Relaxed structures from a DFT study of SiH3N(CH3)2 adsorbed on Si-terminated TaSi2(10-12)

They can include metastable forms and reference structures, such as a clean host or a free molecule. Learned potentials proposed many of the starting structures, and made any amorphous part.

A slab (C2H9NSi61Ta27), relaxed in rev-vdW-DF2 with the first 45 atoms held:
100
Lattice="14.3049 0 0 -4.6427 10.6756 0 0 0 25" pbc="T T F"
Si 10.787 1.638 6
Si 6.519 2.264 6.038
Si -0.298 5.197 6
Si 9.74 5.822 6.038
Si 2.923 8.755 6
Si -1.344 9.381 6.038
Si 13.721 0.529 6.488
Si 2.636 4.087 6.488
Si 5.857 7.646 6.488
Ta 8.317 0.564 6.88
Si 4.068 1.101 6.86
Ta 11.538 4.123 6.88
Si 7.289 4.66 6.86
Ta 0.454 7.681 6.88
Si 10.509 8.218 6.86
Ta 0.257 3.004 7.31
Ta 3.478 6.563 7.31
Ta 6.698 10.121 7.31
Ta 1.67 0.107 7.74
Ta 4.891 3.665 7.74
Ta 8.112 7.224 7.74
Si 9.069 3.049 7.759
Si -2.015 6.607 7.759
Si 1.205 10.166 7.759
Si 12.182 1.921 8.132
Si 1.098 5.48 8.132
Si 4.319 9.038 8.132
Si 6.761 2.045 8.581
Si 2.493 2.671 8.62
Si 9.981 5.604 8.581
Si 5.714 6.229 8.62
Si -1.103 9.162 8.581
Si 8.935 9.788 8.62
Si 9.695 0.936 9.069
Si -1.389 4.494 9.069
Si 1.831 8.053 9.069
Si 0.042 1.508 9.442
Si 3.263 5.067 9.442
Si 6.483 8.625 9.442
Ta 4.291 0.971 9.461
Ta 7.512 4.53 9.461
Ta 10.733 8.088 9.461
Ta 10.536 3.411 9.891
Ta -0.548 6.97 9.891
Ta 2.672 10.528 9.891
Ta 11.949 0.511 10.301
Si 5.069 3.454 10.341
Ta 0.864 4.079 10.299
Si 8.262 7.005 10.314
Ta 4.089 7.636 10.312
Si -2.828 10.556 10.308
Si 8.178 2.32 10.731
Si 11.405 5.884 10.677
Si 0.313 9.445 10.697
Si 2.693 2.452 11.213
Si 12.785 3.081 11.165
Si 5.912 5.977 11.235
Si 1.693 6.643 11.176
Si 4.912 10.211 11.183
Si 9.146 9.574 11.263
Si 5.644 1.354 11.68
Si 8.88 4.928 11.691
Si -2.22 8.479 11.721
Ta 0.282 1.405 12.025
Ta 3.49 4.969 12.028
Ta 6.717 8.527 12.017
Si 10.426 1.915 12.221
Si -0.663 5.486 12.211
Si 2.547 9.018 12.203
Ta 3.309 0.239 12.382
Ta 9.77 7.344 12.396
Ta 6.557 3.753 12.54
Ta 11.168 4.505 12.812
Ta 0.049 8.024 12.84
Si 12.216 0.284 12.945
Ta 7.894 0.93 12.924
Si 1.123 3.813 12.939
Si 4.352 7.328 12.974
Si 4.062 2.675 13.221
Si 7.369 6.296 13.174
Si -3.718 9.786 13.253
Si 0.95 10.382 13.544
Si 12.791 2.68 13.576
Si 1.639 6.176 13.579
Si -2.205 6.867 13.615
Si 4.83 9.646 13.568
Si 9.015 3.396 13.662
H 6.28 3.962 14.415
H 7.92 1.062 14.803
Si 6.932 2.442 14.826
N 8.453 3.305 15.557
H 7.512 5.21 15.696
H 9.637 1.555 15.842
H 6.048 2.128 15.99
C 8.24 4.599 16.244
H 9.191 5.152 16.299
C 9.4 2.493 16.361
H 10.33 3.063 16.505
H 8.955 2.265 17.342
H 7.866 4.412 17.263

A slab (C2H9NSi61Ta27), relaxed in rev-vdW-DF2 with the first 45 atoms held:
100
Lattice="14.3049 0 0 -4.6427 10.6756 0 0 0 25" pbc="T T F"
Si 10.787 1.638 6
Si 6.519 2.264 6.038
Si -0.298 5.197 6
Si 9.74 5.822 6.038
Si 2.923 8.755 6
Si -1.344 9.381 6.038
Si 13.721 0.529 6.488
Si 2.636 4.087 6.488
Si 5.857 7.646 6.488
Ta 8.317 0.564 6.88
Si 4.068 1.101 6.86
Ta 11.538 4.123 6.88
Si 7.289 4.66 6.86
Ta 0.454 7.681 6.88
Si 10.509 8.218 6.86
Ta 0.257 3.004 7.31
Ta 3.478 6.563 7.31
Ta 6.698 10.121 7.31
Ta 1.67 0.107 7.74
Ta 4.891 3.665 7.74
Ta 8.112 7.224 7.74
Si 9.069 3.049 7.759
Si -2.015 6.607 7.759
Si 1.205 10.166 7.759
Si 12.182 1.921 8.132
Si 1.098 5.48 8.132
Si 4.319 9.038 8.132
Si 6.761 2.045 8.581
Si 2.493 2.671 8.62
Si 9.981 5.604 8.581
Si 5.714 6.229 8.62
Si -1.103 9.162 8.581
Si 8.935 9.788 8.62
Si 9.695 0.936 9.069
Si -1.389 4.494 9.069
Si 1.831 8.053 9.069
Si 0.042 1.508 9.442
Si 3.263 5.067 9.442
Si 6.483 8.625 9.442
Ta 4.291 0.971 9.461
Ta 7.512 4.53 9.461
Ta 10.733 8.088 9.461
Ta 10.536 3.411 9.891
Ta -0.548 6.97 9.891
Ta 2.672 10.528 9.891
Ta 11.944 0.516 10.305
Si 5.05 3.448 10.326
Ta 0.86 4.075 10.301
Si 8.284 7.01 10.31
Ta 4.082 7.637 10.293
Si -2.829 10.556 10.3
Si 8.18 2.312 10.739
Si 11.399 5.89 10.693
Si 0.308 9.444 10.686
Si 2.677 2.463 11.226
Si 12.783 3.074 11.159
Si 5.913 6.021 11.201
Si 1.693 6.629 11.16
Si 4.906 10.211 11.172
Si 9.139 9.576 11.273
Si 5.656 1.37 11.683
Si 8.883 4.902 11.726
Si -2.224 8.474 11.714
Ta 0.293 1.402 12.03
Ta 3.505 4.967 12.016
Ta 6.698 8.546 12.029
Si 10.411 1.917 12.184
Si -0.678 5.466 12.195
Si 2.572 9 12.188
Ta 3.307 0.24 12.353
Ta 6.552 3.839 12.448
Ta 9.779 7.345 12.399
Ta 11.152 4.476 12.831
Ta 0.036 7.99 12.813
Ta 7.87 0.92 12.946
Si 4.352 7.354 12.935
Si 12.211 0.275 12.952
Si 1.14 3.803 12.953
Si 7.412 6.336 13.127
Si -3.698 9.781 13.249
Si 4.162 2.703 13.293
Si 0.94 10.297 13.47
Si 12.784 2.653 13.562
Si 8.991 3.295 13.642
Si 1.651 6.169 13.565
Si -2.21 6.861 13.611
Si 4.883 9.763 13.578
H 6.613 5.14 13.965
Si 6.562 2.743 14.743
H 7.142 1.249 14.81
N 4.688 2.623 15.227
H 4.658 4.757 15.271
H 4.455 0.544 15.62
C 4.332 3.909 15.89
H 3.239 3.965 16.012
C 4.211 1.511 16.079
H 7.107 3.222 16.055
H 3.117 1.57 16.197
H 4.815 3.968 16.878
H 4.689 1.575 17.07

A slab (C2H9NSi61Ta27), relaxed in rev-vdW-DF2 with the first 45 atoms held:
100
Lattice="14.3049 0 0 -4.6427 10.6756 0 0 0 25" pbc="T T F"
Si 10.787 1.638 6
Si 6.519 2.264 6.038
Si -0.298 5.197 6
Si 9.74 5.822 6.038
Si 2.923 8.755 6
Si -1.344 9.381 6.038
Si 13.721 0.529 6.488
Si 2.636 4.087 6.488
Si 5.857 7.646 6.488
Ta 8.317 0.564 6.88
Si 4.068 1.101 6.86
Ta 11.538 4.123 6.88
Si 7.289 4.66 6.86
Ta 0.454 7.681 6.88
Si 10.509 8.218 6.86
Ta 0.257 3.004 7.31
Ta 3.478 6.563 7.31
Ta 6.698 10.121 7.31
Ta 1.67 0.107 7.74
Ta 4.891 3.665 7.74
Ta 8.112 7.224 7.74
Si 9.069 3.049 7.759
Si -2.015 6.607 7.759
Si 1.205 10.166 7.759
Si 12.182 1.921 8.132
Si 1.098 5.48 8.132
Si 4.319 9.038 8.132
Si 6.761 2.045 8.581
Si 2.493 2.671 8.62
Si 9.981 5.604 8.581
Si 5.714 6.229 8.62
Si -1.103 9.162 8.581
Si 8.935 9.788 8.62
Si 9.695 0.936 9.069
Si -1.389 4.494 9.069
Si 1.831 8.053 9.069
Si 0.042 1.508 9.442
Si 3.263 5.067 9.442
Si 6.483 8.625 9.442
Ta 4.291 0.971 9.461
Ta 7.512 4.53 9.461
Ta 10.733 8.088 9.461
Ta 10.536 3.411 9.891
Ta -0.548 6.97 9.891
Ta 2.672 10.528 9.891
Ta 11.948 0.517 10.301
Si 5.051 3.451 10.306
Ta 0.869 4.082 10.309
Si 8.261 6.999 10.306
Ta 4.081 7.631 10.299
Si -2.814 10.567 10.309
Si 8.176 2.329 10.693
Si 11.395 5.882 10.698
Si 0.313 9.45 10.718
Si 1.712 6.643 11.147
Si 12.777 3.074 11.168
Si 9.14 9.582 11.246
Si 4.916 10.196 11.165
Si 2.709 2.462 11.253
Si 5.927 6.02 11.253
Si 5.654 1.377 11.695
Si 8.861 4.924 11.723
Si -2.205 8.494 11.706
Ta 0.289 1.411 12.027
Ta 3.513 4.963 12.018
Ta 6.727 8.525 12.031
Si 10.401 1.919 12.203
Si -0.677 5.448 12.194
Si 2.535 9.05 12.2
Ta 3.325 0.244 12.388
Ta 6.543 3.795 12.383
Ta 9.758 7.357 12.371
Ta 7.912 0.919 12.837
Ta 11.125 4.447 12.838
Si 12.215 0.26 12.941
Si 1.132 3.821 12.923
Si 4.344 7.405 12.912
Ta 0.058 8.031 12.928
Si 4.152 2.668 13.244
Si 7.353 6.225 13.249
Si -3.737 9.791 13.227
Si -2.276 6.807 13.518
Si 12.75 2.624 13.574
Si 8.859 3.309 13.619
Si 1.751 6.136 13.601
Si 4.927 9.797 13.57
Si 1.021 10.489 13.604
H -0.701 8.527 14.547
Si 0.604 7.589 15.439
N 1.899 6.139 15.522
H 3.548 7.469 15.676
H 0.396 4.654 15.78
H 3.964 5.736 15.845
H 2.08 4.065 15.96
C 3.216 6.508 16.09
C 1.394 4.903 16.167
H -0.439 6.953 16.306
H 1.31 8.628 16.256
H 3.125 6.605 17.184
H 1.324 5.061 17.255
